Relaxed structures from a DFT study of Si on N's site at the inversion domain boundary of the type IDB* on (10-10) in InN (P63mc)

They can include metastable forms and reference structures, such as a clean host or a free molecule. Learned potentials proposed many of the starting structures, and made any amorphous part.

A guest at one site (In144N143Si, charge -1), relaxed in r2SCAN:
288
Lattice="10.6427 0 0 0 11.4441 0 0 0 36.9844" pbc="T T T"
N 0.005 3.529 0.949
N 3.543 3.529 0.949
N 7.095 3.531 0.94
In 7.095 5.697 0.944
N 7.095 9.25 0.915
N -0.001 9.25 0.934
N 3.548 9.25 0.934
In 0.005 11.421 0.94
In 3.542 11.421 0.94
In 7.095 11.419 0.896
In 0.002 5.698 0.954
In 3.545 5.698 0.954
N 5.335 0.676 1.905
N 8.855 0.676 1.905
In 5.328 8.551 1.947
In 8.862 8.551 1.947
N 1.774 0.659 1.963
In 1.774 2.827 1.986
In 5.321 2.842 1.974
In 8.869 2.842 1.974
N 1.774 6.39 1.968
N 5.324 6.383 1.963
N 8.866 6.383 1.963
In 1.774 8.562 1.963
In 5.355 11.419 3.944
In 8.835 11.419 3.944
N 1.774 3.508 4.029
N 5.324 3.525 4.017
N 8.866 3.525 4.017
In 1.774 5.676 4.021
In 5.33 5.691 4.025
In 8.86 5.691 4.025
N 5.336 9.25 3.978
N 8.855 9.25 3.978
N 1.774 9.258 4
In 1.774 11.431 4.037
N 3.605 0.684 4.942
N 10.585 0.684 4.942
N 7.095 0.662 5.016
In 7.095 2.832 5.047
N 3.549 6.368 5.018
N 7.095 6.394 5.049
N 10.641 6.368 5.018
In 3.558 8.525 4.984
In 10.632 8.525 4.984
In 7.095 8.561 5.031
In 3.552 2.85 5.076
In 10.638 2.85 5.076
N 3.628 9.169 7.014
N 10.563 9.169 7.014
In 3.78 11.351 6.955
In 10.41 11.351 6.955
N 7.095 3.547 7.086
N 3.549 3.625 7.099
N 10.641 3.625 7.099
In 7.095 5.702 7.114
In 0.008 5.784 7.117
In 3.539 5.784 7.117
N 7.095 9.272 7.073
In 7.095 11.437 7.091
N 5.392 0.707 8.108
N 8.798 0.707 8.108
In 1.774 2.911 8.134
In 5.306 2.904 8.099
In 8.884 2.904 8.099
N 5.338 6.373 8.132
N 8.852 6.373 8.132
N 1.774 6.498 8.097
In 5.347 8.568 8.098
In 8.843 8.568 8.098
In 1.774 8.764 8.094
Si 1.774 0.364 8.22
In 5.301 0.683 10.27
In 8.889 0.683 10.27
N 5.312 2.893 10.27
N 8.878 2.893 10.27
In 1.774 6.423 10.254
In 5.326 6.41 10.289
In 8.864 6.41 10.289
N 1.774 8.61 10.283
N 5.32 8.624 10.266
N 8.871 8.624 10.266
N 1.774 2.992 10.357
In 1.774 0.782 10.611
N 7.095 0.031 11.283
In 3.572 3.607 11.298
In 7.095 3.556 11.253
In 10.618 3.607 11.298
N 7.095 5.726 11.296
N 3.55 5.767 11.294
N 10.64 5.767 11.294
In 0.007 9.314 11.261
In 3.541 9.314 11.261
In 7.095 9.311 11.252
N 3.615 0.027 11.432
N 10.575 0.027 11.432
In 7.095 0.722 13.33
N 7.095 2.893 13.33
In 0.002 6.462 13.335
In 3.546 6.462 13.335
In 7.095 6.451 13.329
N 3.549 8.625 13.336
N 7.095 8.619 13.321
N 10.641 8.625 13.336
In 3.587 0.741 13.438
In 10.603 0.741 13.438
N 3.558 2.907 13.365
N 10.632 2.907 13.365
In 1.774 9.315 14.346
In 5.326 9.305 14.348
In 8.864 9.305 14.348
N 1.774 0.042 14.396
N 5.36 0.027 14.416
N 8.83 0.027 14.416
In 1.774 3.594 14.357
In 5.335 3.594 14.362
In 8.855 3.594 14.362
N 1.774 5.763 14.36
N 5.323 5.763 14.36
N 8.867 5.763 14.36
In 1.774 0.728 16.433
In 5.337 0.727 16.44
In 8.853 0.727 16.44
N 1.774 2.898 16.416
N 5.327 2.898 16.42
N 8.863 2.898 16.42
In 5.322 6.448 16.402
In 8.868 6.448 16.402
In 1.774 6.451 16.4
N 1.774 8.62 16.407
N 5.324 8.616 16.408
N 8.867 8.616 16.408
N 3.552 0.032 17.446
N 10.638 0.032 17.446
In -0.001 3.587 17.426
In 3.548 3.587 17.426
In 7.095 3.59 17.438
N 0 5.756 17.429
N 3.547 5.756 17.429
N 7.095 5.757 17.433
In 3.549 9.307 17.42
In 7.095 9.303 17.427
In 10.641 9.307 17.42
N 7.095 0.026 17.472
In -0.001 0.72 19.484
In 3.549 0.72 19.484
In 7.095 0.721 19.501
N -0.001 2.89 19.479
N 3.548 2.89 19.479
N 7.095 2.89 19.488
In 0 6.442 19.47
In 3.548 6.442 19.47
In 7.095 6.442 19.475
N 0 8.611 19.474
N 3.548 8.611 19.474
N 7.095 8.609 19.481
N 1.774 0.025 20.504
N 5.318 0.024 20.512
N 8.872 0.024 20.512
In 1.774 3.58 20.492
In 5.319 3.58 20.497
In 8.871 3.58 20.497
N 1.774 5.749 20.495
N 5.32 5.749 20.497
N 8.87 5.749 20.497
In 1.774 9.3 20.489
In 5.32 9.3 20.492
In 8.87 9.3 20.492
In 1.774 0.71 22.547
N 1.774 2.88 22.542
N 5.321 2.88 22.545
N 8.87 2.88 22.545
In 1.774 6.432 22.541
In 5.321 6.432 22.543
In 8.869 6.432 22.543
N 1.774 8.602 22.539
N 5.321 8.601 22.542
N 8.869 8.601 22.542
In 5.32 0.71 22.552
In 8.87 0.71 22.552
N 0.002 0.016 23.567
N 3.546 0.016 23.567
N 7.095 0.016 23.567
In 0.001 3.574 23.554
In 3.547 3.574 23.554
In 7.095 3.574 23.554
N 0.001 5.739 23.562
N 3.547 5.739 23.562
N 7.095 5.739 23.562
In 0.001 9.294 23.551
In 3.547 9.294 23.551
In 7.095 9.294 23.551
In 0 0.697 25.619
In 3.547 0.697 25.619
In 7.095 0.697 25.62
N 0 2.86 25.6
N 3.547 2.861 25.6
N 7.095 2.86 25.6
In 0 6.418 25.616
In 3.547 6.418 25.616
In 7.095 6.418 25.617
N 0 8.581 25.597
N 3.548 8.581 25.597
N 7.095 8.582 25.598
N 1.774 0.016 26.603
N 5.321 0.017 26.603
N 8.869 0.017 26.603
In 1.774 3.533 26.596
In 5.321 3.533 26.596
In 8.869 3.533 26.596
N 1.774 5.739 26.603
N 5.321 5.739 26.603
N 8.869 5.739 26.603
In 1.774 9.254 26.593
In 5.321 9.255 26.594
In 8.869 9.255 26.594
In 1.774 0.025 28.76
In 5.321 0.025 28.762
In 8.869 0.025 28.762
N 1.774 3.542 28.754
N 5.321 3.542 28.754
N 8.869 3.542 28.754
In 1.774 5.748 28.763
In 5.321 5.748 28.763
In 8.869 5.748 28.763
N 1.774 9.263 28.75
N 5.321 9.263 28.751
N 8.869 9.263 28.751
In 0 2.863 29.742
In 3.547 2.863 29.742
In 7.095 2.863 29.743
In 0 8.584 29.738
In 3.547 8.584 29.738
In 7.095 8.584 29.739
N 0.001 0.7 29.753
N 3.547 0.7 29.753
N 7.095 0.699 29.755
N 0 6.42 29.758
N 3.547 6.42 29.758
N 7.095 6.42 29.758
N 0.001 3.543 31.795
N 3.546 3.543 31.795
N 7.095 3.543 31.796
In 0.001 5.708 31.806
In 3.547 5.708 31.806
In 7.095 5.708 31.807
N 0.002 9.265 31.79
N 3.546 9.265 31.79
N 7.095 9.265 31.791
In 0.002 11.431 31.8
In 3.546 11.431 31.8
In 7.095 11.431 31.803
N 1.774 0.681 32.809
N 5.319 0.682 32.804
N 8.872 0.682 32.804
In 1.774 2.851 32.818
In 5.32 2.851 32.816
In 8.87 2.851 32.816
N 1.774 6.402 32.817
N 5.32 6.402 32.814
N 8.87 6.402 32.814
In 1.774 8.572 32.812
In 5.32 8.572 32.809
In 8.87 8.572 32.809
N 1.774 3.535 34.862
N 5.318 3.535 34.861
N 8.872 3.535 34.861
In 1.774 5.703 34.869
In 5.319 5.703 34.866
In 8.872 5.703 34.866
N 1.774 9.257 34.854
N 5.318 9.257 34.85
N 8.872 9.257 34.85
In 1.774 11.426 34.859
In 5.315 11.427 34.853
In 8.876 11.427 34.853
N 7.095 0.678 35.84
N 0.002 0.673 35.871
N 3.545 0.673 35.871
In 0.001 2.842 35.892
In 3.546 2.842 35.892
In 7.095 2.845 35.883
N 0 6.393 35.883
N 3.547 6.393 35.883
N 7.095 6.392 35.874
In 0.001 8.563 35.88
In 3.547 8.563 35.88
In 7.095 8.56 35.865

A guest at one site (In144N143Si, charge -1), relaxed in r2SCAN:
288
Lattice="10.6427 0 0 0 11.4441 0 0 0 36.9844" pbc="T T T"
In 3.558 0.005 0.941
In 7.088 0.004 0.941
N 0.002 3.562 0.912
N 3.58 3.567 0.901
N 7.066 3.567 0.901
N 0.002 9.282 0.947
N 3.555 9.28 0.94
N 7.091 9.28 0.94
In 0.002 0.008 0.951
In 0.002 5.733 0.951
In 3.556 5.733 0.953
In 7.091 5.733 0.953
N 1.785 0.706 1.942
N 8.862 0.706 1.942
In 1.803 2.877 1.901
In 8.843 2.877 1.901
N 5.323 0.7 1.971
In 5.323 2.874 1.98
N 1.779 6.422 1.959
N 5.323 6.425 1.979
N 8.867 6.422 1.959
In 1.78 8.587 1.971
In 5.323 8.595 1.985
In 8.866 8.587 1.971
N 1.818 3.574 3.915
N 8.827 3.574 3.915
In 1.813 0.015 3.999
In 5.323 0.024 4.033
In 8.832 0.015 3.999
N 5.323 3.56 4.022
In 1.753 5.745 4.031
In 5.323 5.726 4.039
In 8.892 5.745 4.031
N 1.814 9.303 4
N 5.323 9.292 4.025
N 8.831 9.303 4
In 0.001 2.794 4.821
N 0.001 0.618 4.979
N 0.001 6.577 4.97
In 0.001 8.722 5.018
N 3.554 0.73 5.053
N 7.092 0.73 5.053
In 3.531 2.902 5.057
In 7.114 2.902 5.057
N 3.543 6.41 5.052
N 7.103 6.41 5.052
In 3.553 8.578 5.051
In 7.092 8.578 5.051
In 3.585 0.018 7.102
In 7.058 0.018 7.102
In 0 0.12 7.11
Si 0 3.638 7.11
N 3.603 3.583 7.112
N 7.04 3.583 7.113
In 3.52 5.745 7.127
In 7.124 5.745 7.127
In 0.001 6.074 7.097
N 3.586 9.314 7.081
N 7.058 9.314 7.081
N 0 9.37 7.095
N 5.322 0.715 8.139
In 5.321 2.92 8.141
N 5.322 6.397 8.107
N 1.828 6.609 8.102
N 8.816 6.609 8.102
In 5.322 8.593 8.105
In 1.796 8.785 8.137
In 8.848 8.785 8.137
N 1.824 0.558 8.185
N 8.82 0.558 8.185
In 1.954 2.787 8.245
In 8.689 2.787 8.246
In 1.773 6.432 10.238
In 8.867 6.432 10.239
In 1.783 0.579 10.342
In 8.857 0.578 10.342
In 5.32 0.67 10.294
N 5.32 2.878 10.312
In 5.32 6.365 10.263
N 1.774 8.645 10.309
N 5.32 8.57 10.277
N 8.865 8.645 10.309
N 1.827 2.772 10.404
N 8.812 2.772 10.405
In 10.641 3.522 11.227
N 10.641 5.704 11.24
In 3.561 3.548 11.33
In 7.078 3.548 11.33
N 3.532 5.717 11.276
N 7.108 5.717 11.276
In 3.569 9.255 11.292
In 7.07 9.254 11.292
In 10.641 9.258 11.314
N 3.581 11.41 11.331
N 7.059 11.41 11.331
N 10.641 11.41 11.343
N 10.64 2.877 13.329
In 3.544 6.411 13.327
In 7.095 6.41 13.327
In 10.641 6.386 13.303
In 3.554 0.692 13.357
In 7.084 0.692 13.357
In 10.641 0.712 13.357
N 3.559 2.857 13.386
N 7.079 2.857 13.386
N 3.549 8.574 13.353
N 7.089 8.574 13.353
N 10.641 8.553 13.361
N 1.77 5.717 14.349
N 8.869 5.717 14.349
In 1.767 3.547 14.354
In 8.871 3.547 14.354
In 5.319 3.555 14.394
N 5.319 5.724 14.356
In 1.771 9.268 14.354
In 5.319 9.268 14.365
In 8.867 9.268 14.354
N 1.772 11.44 14.369
N 5.319 11.436 14.387
N 8.867 11.44 14.369
In 1.772 0.692 16.407
In 5.319 0.692 16.419
In 8.866 0.692 16.407
N 1.769 2.861 16.413
N 5.319 2.86 16.441
N 8.869 2.861 16.413
In 1.769 6.414 16.389
In 5.319 6.416 16.399
In 8.869 6.414 16.389
N 1.772 8.583 16.41
N 5.319 8.583 16.419
N 8.866 8.583 16.41
N 3.542 0 17.438
N 7.096 0 17.438
N 10.64 0 17.432
In 3.539 3.556 17.43
In 7.099 3.555 17.43
In 10.64 3.555 17.424
N 3.542 5.725 17.422
N 7.096 5.725 17.422
N 10.64 5.725 17.422
In 3.543 9.275 17.426
In 7.095 9.275 17.426
In 10.64 9.275 17.421
In 3.544 0.695 19.476
In 7.094 0.695 19.476
In 10.641 0.695 19.471
N 3.543 2.865 19.481
N 7.096 2.864 19.481
N 10.641 2.864 19.476
In 3.544 6.417 19.465
In 7.094 6.417 19.465
In 10.641 6.417 19.463
N 3.545 8.586 19.477
N 7.094 8.586 19.477
N 10.641 8.586 19.474
N 1.77 0.003 20.497
N 5.319 0.004 20.497
N 8.868 0.003 20.497
In 1.77 3.558 20.492
In 5.319 3.557 20.489
In 8.869 3.558 20.492
N 1.771 5.727 20.491
N 5.319 5.727 20.489
N 8.868 5.727 20.491
In 1.771 9.279 20.489
In 5.319 9.279 20.489
In 8.868 9.279 20.489
In 1.772 0.694 22.541
In 5.32 0.694 22.54
In 8.868 0.694 22.541
N 1.772 2.864 22.54
N 5.32 2.864 22.539
N 8.868 2.864 22.54
In 1.772 6.416 22.536
In 5.32 6.416 22.535
In 8.868 6.416 22.536
N 1.772 8.586 22.539
N 5.32 8.586 22.539
N 8.868 8.586 22.539
In 3.546 3.56 23.548
In 7.094 3.56 23.548
In 10.641 3.56 23.55
In 3.546 9.282 23.549
In 7.094 9.282 23.549
In 10.641 9.282 23.549
N 3.546 0.003 23.559
N 7.094 0.003 23.559
N 10.641 0.003 23.56
N 3.546 5.726 23.555
N 7.094 5.726 23.555
N 10.641 5.726 23.556
In -0.001 0.688 25.613
In 3.547 0.688 25.613
In 7.095 0.688 25.613
N -0.001 2.852 25.595
N 3.547 2.852 25.595
N 7.095 2.852 25.595
In -0.001 6.411 25.61
In 3.547 6.411 25.61
In 7.095 6.411 25.61
N -0.001 8.575 25.596
N 3.547 8.575 25.596
N 7.095 8.575 25.596
N 1.773 0.011 26.598
N 5.321 0.011 26.598
N 8.868 0.011 26.598
In 1.773 3.528 26.59
In 5.321 3.528 26.59
In 8.869 3.528 26.59
N 1.773 5.734 26.596
N 5.321 5.734 26.596
N 8.868 5.734 26.596
In 1.773 9.248 26.594
In 5.321 9.248 26.593
In 8.868 9.248 26.594
N 1.773 3.543 28.746
N 5.322 3.542 28.746
N 8.871 3.543 28.746
In 1.774 0.025 28.759
In 5.322 0.026 28.759
In 8.871 0.025 28.759
In 1.774 5.749 28.758
In 5.322 5.749 28.757
In 8.871 5.749 28.758
N 1.774 9.264 28.751
N 5.322 9.264 28.751
N 8.871 9.264 28.751
N 3.548 0.702 29.75
N 7.097 0.702 29.75
In 0.001 2.866 29.737
In 3.548 2.866 29.733
In 7.097 2.866 29.733
N 7.096 6.424 29.75
In 0.001 8.588 29.743
In 3.548 8.587 29.741
In 7.097 8.587 29.74
N 0.001 0.702 29.753
N 0.001 6.424 29.753
N 3.548 6.424 29.75
N 0.002 3.553 31.786
N 3.547 3.554 31.78
N 7.099 3.554 31.78
In 0.002 5.72 31.805
In 3.548 5.72 31.802
In 7.098 5.72 31.802
N 0.002 9.274 31.793
N 3.548 9.274 31.791
N 7.098 9.274 31.791
In 0.002 11.44 31.805
In 3.548 11.44 31.801
In 7.099 11.44 31.801
N 1.776 0.693 32.81
N 5.323 0.693 32.803
N 8.87 0.693 32.81
In 1.776 2.864 32.806
In 5.323 2.863 32.794
In 8.87 2.864 32.806
N 1.776 6.416 32.812
N 5.323 6.417 32.806
N 8.87 6.416 32.812
In 1.775 8.585 32.818
In 5.323 8.585 32.812
In 8.871 8.585 32.818
N 1.779 3.556 34.845
N 5.323 3.56 34.825
N 8.867 3.556 34.845
In 1.776 0.002 34.865
In 5.323 -0.001 34.855
In 8.87 0.002 34.865
In 1.777 5.726 34.868
In 5.323 5.727 34.861
In 8.869 5.726 34.868
N 1.776 9.277 34.86
N 5.323 9.276 34.853
N 8.871 9.277 34.86
N 0.002 0.694 35.875
N 3.554 0.695 35.87
N 7.093 0.695 35.87
In 0.002 2.865 35.864
In 3.561 2.866 35.86
In 7.085 2.866 35.86
N 0.002 6.42 35.876
N 3.552 6.419 35.877
N 7.094 6.419 35.877
In 0.002 8.589 35.891
In 3.552 8.587 35.887
In 7.095 8.587 35.887

A guest at one site (In144N143Si, charge -1), relaxed in r2SCAN:
288
Lattice="10.6427 0 0 0 11.4441 0 0 0 36.9844" pbc="T T T"
In 3.58 0.002 0.876
In 7.061 0.002 0.876
N 3.55 3.55 0.939
N 7.092 3.55 0.939
In 3.553 5.714 0.949
In 7.089 5.714 0.949
N -0.001 9.297 0.932
N 3.563 9.276 0.918
N 7.079 9.276 0.917
In -0.001 0.026 0.963
N -0.001 3.536 0.958
In -0.001 5.705 0.951
N 1.834 0.702 1.877
N 5.321 0.692 1.942
N 8.808 0.702 1.876
N 1.774 6.423 1.934
N 8.867 6.423 1.934
In 1.779 8.579 1.926
In 8.862 8.579 1.926
In 1.78 2.871 2.006
In 5.321 2.864 1.977
In 8.861 2.871 2.005
N 5.321 6.411 1.978
In 5.321 8.58 1.971
In 1.949 11.362 3.905
In 8.692 11.362 3.905
In 5.321 0.01 4.003
N 5.321 3.546 4.025
N 1.823 3.702 3.996
N 8.818 3.702 3.996
In 5.321 5.708 4.034
In 1.793 5.849 4.021
In 8.848 5.849 4.021
N 1.829 9.182 3.985
N 8.812 9.182 3.985
N 5.321 9.283 4.009
In 3.523 2.869 5.035
In 7.118 2.869 5.035
Si -0.001 0.724 5.103
N 3.61 0.705 5.051
N 7.032 0.705 5.051
In -0.001 3.168 5.055
N 3.578 6.418 5.086
N 7.064 6.418 5.086
N -0.001 6.48 5.07
In 3.579 8.571 5.065
In 7.062 8.571 5.065
In -0.001 8.687 5.055
In 3.532 0.027 7.107
In 7.109 0.027 7.107
N 3.536 3.538 7.107
N 7.106 3.537 7.107
In 3.553 5.703 7.128
In 7.088 5.703 7.128
N 3.554 9.303 7.105
N 7.088 9.303 7.105
N -0.001 3.695 7.185
In -0.001 5.839 7.158
N -0.001 9.181 7.187
In -0.001 11.347 7.397
N 5.321 0.665 8.122
In 1.748 2.874 8.113
In 5.321 2.865 8.093
In 8.893 2.874 8.113
N 1.811 6.407 8.148
N 5.321 6.407 8.123
N 8.83 6.407 8.148
In 1.816 8.596 8.135
In 5.321 8.622 8.109
In 8.825 8.596 8.135
N 1.824 0.665 8.241
N 8.817 0.665 8.241
In 5.321 0.665 10.275
N 1.774 2.903 10.297
N 5.321 2.875 10.27
N 8.868 2.903 10.297
In 1.78 6.387 10.298
In 5.321 6.398 10.276
In 8.862 6.387 10.298
N 1.781 8.598 10.304
N 5.321 8.605 10.278
N 8.861 8.598 10.304
In 1.802 0.701 10.366
In 8.84 0.701 10.366
N 0 0.006 11.319
In 0 3.568 11.277
In 3.558 3.56 11.267
In 7.084 3.56 11.267
N 0 5.732 11.302
N 3.558 5.724 11.301
N 7.084 5.724 11.301
In 0 9.284 11.268
In 3.553 9.279 11.28
In 7.089 9.279 11.28
N 3.575 11.44 11.336
N 7.067 11.44 11.336
N 0 2.875 13.342
N 3.551 2.877 13.337
N 7.091 2.877 13.337
In 0 6.436 13.339
In 3.551 6.429 13.339
In 7.092 6.429 13.339
N 0 8.602 13.337
N 3.551 8.594 13.344
N 7.091 8.594 13.344
In 0 0.708 13.357
In 3.56 0.71 13.362
In 7.082 0.71 13.362
In 1.775 3.565 14.347
In 8.867 3.565 14.347
In 1.775 9.287 14.348
In 8.867 9.287 14.348
N 1.778 0.013 14.369
N 5.321 0.009 14.39
N 8.865 0.013 14.369
In 5.321 3.567 14.354
N 1.774 5.736 14.358
N 5.321 5.735 14.365
N 8.868 5.736 14.358
In 5.321 9.285 14.358
In 1.775 0.706 16.408
In 5.321 0.707 16.421
In 8.868 0.706 16.408
N 1.775 2.876 16.404
N 5.321 2.876 16.409
N 8.868 2.876 16.404
In 1.774 6.428 16.399
In 5.321 6.427 16.404
In 8.869 6.428 16.399
N 1.774 8.597 16.404
N 5.321 8.595 16.412
N 8.869 8.597 16.404
N 0 0.013 17.428
N 3.545 0.012 17.435
N 7.098 0.012 17.435
In 0 3.566 17.417
In 3.547 3.567 17.421
In 7.096 3.567 17.421
N 0 5.736 17.423
N 3.546 5.735 17.426
N 7.097 5.735 17.426
In 0 9.287 17.418
In 3.546 9.287 17.422
In 7.097 9.287 17.422
In 0 0.703 19.47
In 3.547 0.703 19.474
In 7.097 0.703 19.474
N 0 2.873 19.468
N 3.548 2.873 19.471
N 7.096 2.873 19.471
In 0 6.425 19.466
In 3.547 6.425 19.468
In 7.096 6.425 19.469
N 0 8.594 19.468
N 3.547 8.594 19.471
N 7.096 8.594 19.471
N 1.773 0.009 20.492
N 5.322 0.01 20.492
N 8.871 0.009 20.492
In 1.773 3.563 20.486
In 5.322 3.563 20.487
In 8.87 3.563 20.486
N 1.773 5.732 20.489
N 5.322 5.732 20.49
N 8.87 5.732 20.489
In 1.773 9.285 20.486
In 5.322 9.285 20.486
In 8.87 9.285 20.486
In 1.774 0.696 22.538
In 5.322 0.696 22.538
In 8.87 0.696 22.538
N 1.774 2.866 22.534
N 5.322 2.866 22.534
N 8.87 2.866 22.534
In 1.774 6.418 22.536
In 5.322 6.418 22.537
In 8.87 6.418 22.536
N 1.774 8.588 22.533
N 5.322 8.588 22.533
N 8.869 8.588 22.533
In 0 3.561 23.546
In 3.548 3.56 23.547
In 7.096 3.56 23.547
In 0.001 9.282 23.545
In 3.548 9.282 23.546
In 7.096 9.282 23.546
N 0 0.004 23.553
N 3.548 0.004 23.553
N 7.096 0.004 23.553
N 0 5.726 23.553
N 3.548 5.726 23.553
N 7.096 5.726 23.553
In 0 0.687 25.608
In 3.548 0.687 25.609
In 7.096 0.687 25.609
N 0 2.851 25.591
N 3.548 2.85 25.592
N 7.096 2.85 25.592
In 0.001 6.407 25.61
In 3.548 6.408 25.61
In 7.096 6.408 25.61
N 0 8.571 25.589
N 3.548 8.571 25.59
N 7.095 8.571 25.59
N 1.774 0.006 26.589
N 5.322 0.007 26.591
N 8.87 0.006 26.589
In 1.774 3.524 26.591
In 5.322 3.523 26.592
In 8.87 3.524 26.591
N 1.774 5.73 26.595
N 5.322 5.73 26.595
N 8.87 5.73 26.595
In 1.774 9.244 26.587
In 5.322 9.245 26.588
In 8.87 9.244 26.587
In 1.772 0.022 28.75
In 8.871 0.022 28.75
N 1.773 3.538 28.746
N 5.322 3.537 28.748
N 8.87 3.538 28.746
N 1.773 9.259 28.742
N 5.322 9.259 28.744
N 8.871 9.259 28.742
In 5.322 0.022 28.753
In 1.773 5.743 28.757
In 5.322 5.743 28.758
In 8.87 5.743 28.757
N 0 0.698 29.743
N 3.545 0.699 29.737
N 7.098 0.699 29.737
In 0 2.862 29.741
In 3.546 2.861 29.738
In 7.097 2.861 29.738
N 3.547 6.419 29.748
N 7.096 6.419 29.748
In 0 8.582 29.736
In 3.546 8.582 29.733
In 7.097 8.582 29.733
N 0 6.419 29.751
N 0 3.548 31.79
N 3.544 3.547 31.788
N 7.099 3.547 31.788
In 0 5.713 31.805
In 3.545 5.712 31.801
In 7.098 5.712 31.801
N 0 9.269 31.785
N 3.544 9.269 31.781
N 7.098 9.269 31.781
In 0 11.436 31.795
In 3.541 11.436 31.788
In 7.102 11.436 31.788
N 1.772 0.688 32.799
N 5.321 0.692 32.768
N 8.871 0.688 32.799
In 1.772 2.858 32.818
In 5.321 2.86 32.808
In 8.87 2.858 32.818
N 1.774 6.41 32.811
N 5.321 6.408 32.802
N 8.869 6.41 32.811
In 1.773 8.58 32.81
In 5.321 8.576 32.797
In 8.87 8.58 32.81
N 5.321 3.551 34.848
N 5.321 9.268 34.834
In 5.321 11.437 34.811
N 1.769 3.55 34.859
N 8.873 3.55 34.859
In 1.772 5.718 34.868
In 5.321 5.716 34.858
In 8.87 5.718 34.868
N 1.774 9.27 34.851
N 8.868 9.27 34.851
In 1.768 11.441 34.855
In 8.874 11.441 34.855
N 3.561 0.697 35.818
N 7.081 0.697 35.818
N 0 0.687 35.872
In 0 2.855 35.899
In 3.548 2.863 35.884
In 7.094 2.863 35.884
N 0 6.413 35.881
N 3.551 6.407 35.875
N 7.091 6.407 35.875
In 0 8.586 35.883
In 3.553 8.575 35.868
In 7.089 8.575 35.868
